Relaxed crystal structures

YIr3 (Pm-3m), relaxed in PBE:
{"group": "Pm-3m", "cell": {"a": 4.053}, "sites": [["Y", "1a", 0, 0, 0], ["Ir", "3c", 0, 0.5, 0.5]]}

Y2PdPt5 (P4/mmm), relaxed in PBE:
{"group": "P4/mmm", "cell": {"a": 5.818, "c": 4.144}, "sites": [["Pd", "1a", 0, 0, 0], ["Pt", "1c", 0.5, 0.5, 0], ["Y", "2f", 0, 0.5, 0], ["Pt", "4k", 0.2499, 0.2499, 0.5]]}

Y2RhPt5 (P4/mmm), relaxed in PBE:
{"group": "P4/mmm", "cell": {"a": 5.792, "c": 4.135}, "sites": [["Rh", "1a", 0, 0, 0], ["Pt", "1c", 0.5, 0.5, 0], ["Y", "2f", 0, 0.5, 0], ["Pt", "4k", 0.2489, 0.2489, 0.5]]}

Y2RhPt5 (I4122), relaxed in PBE:
{"group": "I4_122", "cell": {"a": 5.822, "c": 16.378}, "sites": [["Rh", "4a", 0, 0, 0], ["Pt", "4b", 0, 0, 0.5], ["Pt", "8c", 0, 0, 0.2504], ["Y", "8f", 0.2468, 0.25, 0.125], ["Pt", "8f", 0.7508, 0.25, 0.125]]}

YIrSi (Pnma), relaxed in PBE:
{"group": "Pnma", "cell": {"a": 6.865, "b": 4.232, "c": 7.463}, "sites": [["Y", "4c", 0.0024, 0.25, 0.6871], ["Ir", "4c", 0.1569, 0.25, 0.0676], ["Si", "4c", 0.2987, 0.25, 0.3912]]}

YIrB (P213), relaxed in PBE:
{"group": "P2_13", "cell": {"a": 5.82}, "sites": [["Y", "4a", 0.1002, 0.1002, 0.1002], ["Ir", "4a", 0.4191, 0.4191, 0.4191], ["B", "4a", 0.827, 0.827, 0.827]]}
